Relaxed surfaces of CaCu7O12 (Im-3)

Miller indices refer to the conventional cell with roughly a = 7.3 Å. A slab's termination, or an adsorbate's site, needn't be the most stable one. Unless it was free, the lattice is the bulk crystal's, which may come from another functional.

A (110) slab with NH3 added as an adsorbate (4 Ca, 28 Cu, 3 H, 1 N and 48 O atoms, net moment 1.2 μB), relaxed in r2SCAN with the first 40 atoms held:
84
Lattice="7.2131 0 0 0 10.2009 0 0 0 24.5123" pbc="T T F"
O 2.237 4.026 6.281
O 4.98 4.022 6.279
O 1.369 9.126 6.281
O 5.84 9.123 6.279
O 0.004 2.707 6.471
O 3.602 7.807 6.471
Cu 3.608 4.949 7.069
Cu 7.212 10.049 7.069
Cu 1.758 2.523 7.176
Cu 5.443 2.514 7.163
Ca 7.208 4.94 7.223
Cu 1.849 7.624 7.176
Cu 5.376 7.615 7.163
Ca 3.612 10.041 7.223
O 5.824 0.826 7.848
O 3.606 2.322 7.766
O 4.996 5.926 7.848
O 0.001 7.422 7.766
O 1.386 0.824 7.859
O 2.221 5.924 7.859
O 1.258 3.519 8.795
O 5.955 3.527 8.805
O 2.348 8.619 8.795
O 4.865 8.627 8.805
O 3.607 0.709 9.614
O 0 5.809 9.614
Cu 1.803 0 9.692
Cu 5.41 0 9.692
Cu 0 2.55 9.692
Cu 3.607 2.55 9.692
Cu 1.803 5.1 9.692
Cu 5.41 5.1 9.692
Cu 0 7.651 9.692
Cu 3.607 7.651 9.692
O 3.607 4.392 9.77
O 0 9.492 9.77
O 1.247 1.591 10.652
O 5.966 1.591 10.652
O 2.359 6.691 10.652
O 4.854 6.691 10.652
O 1.363 4.205 11.384
O 5.836 4.222 11.401
O 2.244 9.322 11.383
O 4.97 9.336 11.39
O 3.604 2.679 11.545
O 0.001 7.774 11.532
Cu 3.603 0.056 12.195
Cu 5.41 2.56 12.248
Cu 0.002 5.142 12.19
Ca 3.608 5.109 12.237
Cu 5.403 7.677 12.226
Ca 0.002 0.015 12.295
Cu 1.798 2.559 12.264
Cu 1.814 7.667 12.253
O 7.205 2.411 12.993
O 3.604 7.511 12.976
O 2.261 0.909 13.104
O 4.915 0.948 13.083
O 1.365 6.009 13.052
O 5.884 6.048 13.057
O 1.271 8.601 13.908
O 6.002 8.678 13.889
O 2.326 3.477 14.004
O 4.917 3.48 14.002
O 7.178 0.604 14.84
Cu 3.631 2.463 14.813
Cu 7.191 2.458 14.825
Cu 1.731 5.096 14.788
Cu 5.455 5.077 14.807
O 3.629 5.641 14.839
Cu 3.86 7.438 14.824
Cu 7.186 7.585 14.771
Cu 1.986 10.105 14.798
Cu 5.369 10.131 14.864
O 7.204 4.326 14.972
O 3.759 9.218 15.129
O 1.257 6.623 15.63
O 5.766 6.724 15.617
O 2.514 1.387 15.768
O 4.761 1.402 15.792
N 0.016 2.403 16.743
H 0.862 1.891 16.986
H 6.386 1.905 17.019
H 0.033 3.344 17.12

A (110) slab with NH3 added as an adsorbate (4 Ca, 28 Cu, 3 H, 1 N and 48 O atoms, net moment 1.2 μB), relaxed in r2SCAN with the first 40 atoms held:
84
Lattice="7.2131 0 0 0 10.2009 0 0 0 24.5123" pbc="T T F"
O 2.237 4.026 6.281
O 4.98 4.022 6.279
O 1.369 9.126 6.281
O 5.84 9.123 6.279
O 0.004 2.707 6.471
O 3.602 7.807 6.471
Cu 3.608 4.949 7.069
Cu 7.212 10.049 7.069
Cu 1.758 2.523 7.176
Cu 5.443 2.514 7.163
Ca 7.208 4.94 7.223
Cu 1.849 7.624 7.176
Cu 5.376 7.615 7.163
Ca 3.612 10.041 7.223
O 5.824 0.826 7.848
O 3.606 2.322 7.766
O 4.996 5.926 7.848
O 0.001 7.422 7.766
O 1.386 0.824 7.859
O 2.221 5.924 7.859
O 1.258 3.519 8.795
O 5.955 3.527 8.805
O 2.348 8.619 8.795
O 4.865 8.627 8.805
O 3.607 0.709 9.614
O 0 5.809 9.614
Cu 1.803 0 9.692
Cu 5.41 0 9.692
Cu 0 2.55 9.692
Cu 3.607 2.55 9.692
Cu 1.803 5.1 9.692
Cu 5.41 5.1 9.692
Cu 0 7.651 9.692
Cu 3.607 7.651 9.692
O 3.607 4.392 9.77
O 0 9.492 9.77
O 1.247 1.591 10.652
O 5.966 1.591 10.652
O 2.359 6.691 10.652
O 4.854 6.691 10.652
O 1.362 4.253 11.41
O 5.851 4.256 11.412
O 2.244 9.307 11.374
O 4.979 9.311 11.385
O 3.603 2.675 11.526
O 0 7.763 11.549
Ca 0.002 0.016 12.218
Cu 3.609 0.044 12.173
Cu 1.794 2.573 12.241
Cu 5.416 2.575 12.225
Cu 7.212 5.175 12.242
Cu 5.401 7.659 12.25
Ca 3.596 5.109 12.309
Cu 1.814 7.659 12.251
O 2.258 0.925 13.038
O 4.943 0.939 13.042
O 0.008 2.401 12.979
O 3.61 7.493 13.003
O 1.313 6.05 13.177
O 5.901 6.058 13.176
O 4.83 3.537 13.839
O 2.371 3.505 13.877
O 1.319 8.649 13.943
O 5.898 8.638 13.959
Cu 0.01 7.707 14.73
Cu 1.893 0.037 14.779
Cu 5.36 0.014 14.798
Cu 7.06 2.327 14.838
Cu 3.64 2.482 14.756
Cu 1.616 4.944 14.823
Cu 5.51 4.997 14.828
Cu 3.606 7.561 14.831
O 7.207 0.541 14.853
O 3.603 5.709 14.919
O 3.622 9.438 14.971
O 7.138 4.088 15.163
O 2.337 1.564 15.644
O 5.039 1.631 15.623
O 0.71 6.45 15.946
O 6.513 6.485 15.96
N 3.581 7.559 16.766
H 2.748 7.073 17.085
H 4.401 7.069 17.111
H 3.58 8.524 17.084

A (110) slab (4 Ca, 28 Cu and 48 O atoms, net moment 0.2 μB), relaxed in r2SCAN with the first 40 atoms held:
80
Lattice="7.2131 0 0 0 10.2009 0 0 0 24.5123" pbc="T T F"
O 2.237 4.026 6.281
O 4.98 4.022 6.279
O 1.369 9.126 6.281
O 5.84 9.123 6.279
O 0.004 2.707 6.471
O 3.602 7.807 6.471
Cu 3.608 4.949 7.069
Cu 7.212 10.049 7.069
Cu 1.758 2.523 7.176
Cu 5.443 2.514 7.163
Ca 7.208 4.94 7.223
Cu 1.849 7.624 7.176
Cu 5.376 7.615 7.163
Ca 3.612 10.041 7.223
O 5.824 0.826 7.848
O 3.606 2.322 7.766
O 4.996 5.926 7.848
O 0.001 7.422 7.766
O 1.386 0.824 7.859
O 2.221 5.924 7.859
O 1.258 3.519 8.795
O 5.955 3.527 8.805
O 2.348 8.619 8.795
O 4.865 8.627 8.805
O 3.607 0.709 9.614
O 0 5.809 9.614
Cu 1.803 0 9.692
Cu 5.41 0 9.692
Cu 0 2.55 9.692
Cu 3.607 2.55 9.692
Cu 1.803 5.1 9.692
Cu 5.41 5.1 9.692
Cu 0 7.651 9.692
Cu 3.607 7.651 9.692
O 3.607 4.392 9.77
O 0 9.492 9.77
O 1.247 1.591 10.652
O 5.966 1.591 10.652
O 2.359 6.691 10.652
O 4.854 6.691 10.652
O 1.364 4.244 11.41
O 5.851 4.257 11.416
O 2.251 9.305 11.369
O 4.986 9.324 11.393
O 3.597 2.678 11.53
O 7.212 7.767 11.55
Cu 3.607 0.051 12.174
Cu 5.404 2.575 12.224
Cu 0.006 5.168 12.247
Cu 5.413 7.662 12.237
Ca 7.211 0.022 12.252
Cu 1.793 2.574 12.26
Ca 3.589 5.104 12.277
Cu 1.809 7.661 12.252
O 3.621 7.486 12.95
O 0.006 2.414 12.988
O 2.246 0.908 13.054
O 4.914 0.952 13.059
O 1.335 6.034 13.178
O 5.913 6.068 13.171
O 4.818 3.579 13.841
O 2.358 3.517 13.923
O 1.323 8.667 13.911
O 5.883 8.63 14.002
Cu 0.035 7.715 14.735
Cu 1.959 0.047 14.79
O 7.137 0.545 14.813
Cu 6.879 2.32 14.81
Cu 3.671 2.529 14.776
Cu 1.532 4.934 14.831
Cu 3.672 7.593 14.763
Cu 5.474 5.053 14.863
Cu 5.355 10.186 14.877
O 3.691 5.826 15.017
O 7.045 4.081 15.163
O 3.663 9.363 15.168
O 2.393 1.593 15.649
O 5.075 1.672 15.653
O 0.721 6.418 15.915
O 6.544 6.501 15.953

A (110) slab (4 Ca, 28 Cu and 48 O atoms, net moment 2.1 μB), relaxed in r2SCAN with the first 32 atoms held:
80
Lattice="7.2131 0 0 0 10.2009 0 0 0 24.5123" pbc="T T F"
Cu 1.803 0 10.942
Cu 5.41 0 10.942
O 3.607 0.709 10.864
Cu 0 2.55 10.942
Cu 3.607 2.55 10.942
Cu 1.803 5.1 10.942
Cu 5.41 5.1 10.942
O 0 5.809 10.864
Cu 0 7.651 10.942
Cu 3.607 7.651 10.942
O 3.607 4.392 11.02
O 0 9.492 11.02
O 1.247 1.591 11.902
O 5.966 1.591 11.902
O 2.359 6.691 11.902
O 4.854 6.691 11.902
O 1.357 4.219 12.61
O 5.856 4.219 12.61
O 2.249 9.319 12.61
O 4.964 9.319 12.61
O 3.607 2.628 12.784
O 0 7.728 12.784
Ca 0 0 13.492
Cu 3.607 0 13.492
Cu 1.803 2.55 13.492
Cu 5.41 2.55 13.492
Cu 0 5.1 13.492
Ca 3.607 5.1 13.492
Cu 1.803 7.651 13.492
Cu 5.41 7.651 13.492
O 0 2.472 14.201
O 3.607 7.573 14.201
O 2.237 4.027 7.531
O 4.98 4.024 7.529
O 1.369 9.127 7.531
O 5.84 9.124 7.529
O 0.004 2.708 7.721
O 3.602 7.808 7.721
Cu 3.607 4.95 8.319
Cu 7.212 10.051 8.319
Cu 1.758 2.524 8.426
Cu 5.444 2.516 8.413
Cu 1.849 7.625 8.426
Cu 5.376 7.616 8.413
Ca 7.208 4.941 8.473
Ca 3.611 10.042 8.473
O 3.606 2.322 9.016
O 0.001 7.423 9.016
O 1.386 0.825 9.109
O 5.824 0.827 9.098
O 2.221 5.925 9.109
O 4.995 5.927 9.098
O 1.259 3.519 10.044
O 2.348 8.62 10.044
O 5.954 3.527 10.055
O 4.865 8.627 10.055
O 2.235 0.867 14.337
O 4.929 0.926 14.338
O 1.372 5.968 14.337
O 5.891 6.026 14.338
O 4.82 3.577 15.145
O 5.999 8.678 15.145
O 2.298 3.448 15.245
O 1.309 8.548 15.245
Cu 6.908 2.4 16.044
Cu 1.606 5.036 16.05
Cu 3.912 7.501 16.044
Cu 2.001 10.136 16.05
O 7.192 0.608 16.053
Cu 3.681 2.495 16.052
Cu 5.392 5.081 16.107
O 3.628 5.708 16.053
Cu 7.139 7.596 16.052
Cu 5.428 10.181 16.107
O 7.031 4.198 16.392
O 3.788 9.298 16.392
O 2.478 1.469 16.922
O 5.11 1.656 16.897
O 1.129 6.57 16.922
O 5.709 6.756 16.897

A (100) slab (4 Ca, 28 Cu and 48 O atoms, net moment 3.5 μB), relaxed in r2SCAN with the first 28 atoms held:
80
Lattice="7.2131 0 0 0 7.2131 0 0 0 28.199" pbc="T T F"
Cu 1.803 1.803 11.673
Cu 5.41 1.803 11.673
Cu 1.803 5.41 11.673
Cu 5.41 5.41 11.673
O 2.359 3.607 12.119
O 4.854 3.607 12.119
O 0 2.249 12.229
O 0 4.964 12.229
Ca 0 0 13.476
Cu 3.607 0 13.476
O 2.249 1.247 13.476
O 4.964 1.247 13.476
Cu 0 3.607 13.476
Cu 3.607 3.607 13.476
O 2.249 5.966 13.476
O 4.964 5.966 13.476
O 0 2.249 14.723
O 0 4.964 14.723
O 2.359 3.607 14.833
O 4.854 3.607 14.833
Cu 1.803 1.803 15.279
Cu 5.41 1.803 15.279
Cu 1.803 5.41 15.279
Cu 5.41 5.41 15.279
O 1.247 0 15.725
O 5.966 0 15.725
O 3.607 1.357 15.835
O 3.607 5.856 15.835
O 0.054 2.017 7.376
O 7.159 5.204 7.376
O 2.217 3.555 7.673
O 4.993 3.659 7.676
Cu 1.762 1.779 8.043
Cu 5.449 5.434 8.042
Cu 5.519 1.86 8.064
Cu 1.698 5.354 8.064
O 3.593 1.395 8.449
O 3.619 5.819 8.447
O 1.326 0.01 8.54
O 5.885 7.203 8.54
Cu 3.606 0.001 9.723
Ca 3.607 3.606 9.794
O 5.877 2.355 9.919
O 1.336 4.857 9.919
Cu -0.001 7.212 9.852
O 1.334 2.355 9.957
Cu 0 3.606 10.012
O 5.881 4.857 9.957
O 3.603 1.347 11.019
O 3.61 5.867 11.018
O 1.224 0.004 11.233
O 5.988 7.208 11.233
Ca 3.605 3.631 17.008
Cu 3.606 0.005 17.086
O 1.352 2.377 17.086
O 5.858 2.382 17.088
Cu 0 3.628 17.058
O 1.368 4.854 17.137
O 5.847 4.858 17.137
Cu 0 7.184 17.059
O 3.608 1.425 18.313
O 3.605 5.808 18.325
O 1.291 7.206 18.371
O 5.923 7.208 18.37
Cu 1.769 1.736 18.861
Cu 5.451 1.741 18.863
Cu 1.842 5.5 18.978
Cu 5.372 5.505 18.975
O 2.128 3.614 19.569
O 5.099 3.62 19.582
O 0.003 1.857 19.657
O 0.005 5.318 19.653
Cu 0.001 3.591 19.942
Cu 3.612 2.783 20.414
O 2.225 6.154 20.748
O 4.994 6.155 20.747
Cu 3.609 0.086 20.755
O 2.377 1.448 20.814
O 4.842 1.448 20.814
Ca 0.004 7.179 20.796

A (111) slab (6 Ca, 42 Cu and 72 O atoms, net moment 1.9 μB), relaxed in r2SCAN with the first 50 atoms held:
120
Lattice="10.2009 0 0 5.1005 8.8342 0 0 0 27.577" pbc="T T F"
O 4.392 1.517 11.611
O 6.691 3.045 11.611
O 4.219 4.272 11.611
O 10.909 1.427 11.738
Cu 2.55 1.472 11.675
Cu 7.651 1.472 11.675
Cu 5.1 5.889 11.675
Ca 10.201 5.889 11.675
O 5.982 7.507 11.738
O 13.711 8.734 11.738
O 11.791 3.953 12.253
O 7.728 5.48 12.253
O 11.083 8.235 12.253
Cu 5.1 2.945 12.716
Cu 10.201 2.945 12.716
Cu 7.651 7.362 12.716
Cu 12.751 7.362 12.716
O 2.472 0.409 13.178
O 8.61 1.937 13.178
O 4.219 6.489 13.178
O 9.492 4.462 13.693
O 11.791 5.99 13.693
O 9.319 7.217 13.693
Ca 0 0 13.757
Cu 5.1 0 13.757
O 5.982 1.617 13.82
O 3.51 2.845 13.82
Cu 2.55 4.417 13.757
O 5.809 4.372 13.82
Cu 7.651 4.417 13.757
O 11.083 2.346 14.335
O 6.691 6.898 14.335
O 12.829 8.425 14.335
Cu 2.55 1.472 14.798
Cu 7.651 1.472 14.798
Cu 5.1 5.889 14.798
Cu 10.201 5.889 14.798
O 4.219 0.599 15.26
O 7.573 3.354 15.26
O 3.51 4.881 15.26
O 1.591 0.1 15.775
O 9.319 1.327 15.775
Ca 5.1 2.945 15.839
Cu 10.201 2.945 15.839
O 4.392 7.407 15.775
Cu 7.651 7.362 15.839
Cu 12.751 7.362 15.839
O 11.083 4.562 15.903
O 8.61 5.789 15.903
O 10.909 7.317 15.903
Ca 0 0 7.806
O 11.251 2.139 8.043
O 6.428 6.855 8.043
O 12.924 8.674 8.043
Cu 2.562 1.464 8.752
Cu 7.652 1.486 8.752
Cu 5.088 5.884 8.752
Cu 10.201 5.889 8.807
O 4.222 0.889 8.942
O 7.32 3.212 8.942
O 3.759 4.734 8.942
O 11.224 4.518 9.386
O 8.502 5.69 9.386
O 10.877 7.461 9.386
O 1.586 0.016 9.524
O 9.394 1.366 9.524
Cu 10.345 2.911 9.491
Cu 7.549 7.254 9.491
O 4.321 7.452 9.524
Cu 12.708 7.504 9.491
Ca 5.1 2.945 9.78
O 6.622 0.963 10.221
O 2.623 2.618 10.221
O 6.056 5.253 10.221
Cu 5.009 0.017 10.56
Cu 7.682 4.33 10.56
Cu 2.61 4.487 10.56
Cu 0 0 10.681
O 9.409 3.607 10.966
O 12.573 6.345 10.966
O 8.62 7.716 10.966
O 6.735 0.947 16.451
O 2.553 2.528 16.451
O 6.013 5.359 16.451
Cu 12.724 4.388 16.84
Cu 7.639 4.455 16.84
Cu 10.239 8.825 16.84
Cu 0 0 16.979
O 9.259 3.579 17.273
O 12.673 6.229 17.273
O 8.671 7.861 17.273
O 4.395 1.573 17.792
O 6.642 3.02 17.792
O 4.265 4.242 17.792
Cu 2.589 1.475 17.969
Cu 7.63 1.505 17.969
Cu 5.083 5.855 17.969
Ca 10.201 5.889 18.128
O 10.967 1.374 18.159
O 5.907 7.484 18.159
O 13.728 8.811 18.159
O 11.757 3.891 18.587
O 7.692 5.542 18.587
O 11.154 8.236 18.587
Cu 10.218 2.87 18.931
Cu 7.578 7.384 18.931
Cu 12.807 7.414 18.931
Cu 5.1 2.945 18.98
O 2.762 0.371 19.454
O 8.499 2.206 19.454
O 4.041 6.257 19.454
Cu 4.683 0.022 19.708
Cu 7.84 4.045 19.708
Cu 2.778 4.767 19.708
O 9.596 4.275 19.864
O 11.902 6.173 19.864
O 9.105 7.221 19.864
O 5.582 1.516 20.036
O 3.623 3.242 20.036
O 6.097 4.076 20.036
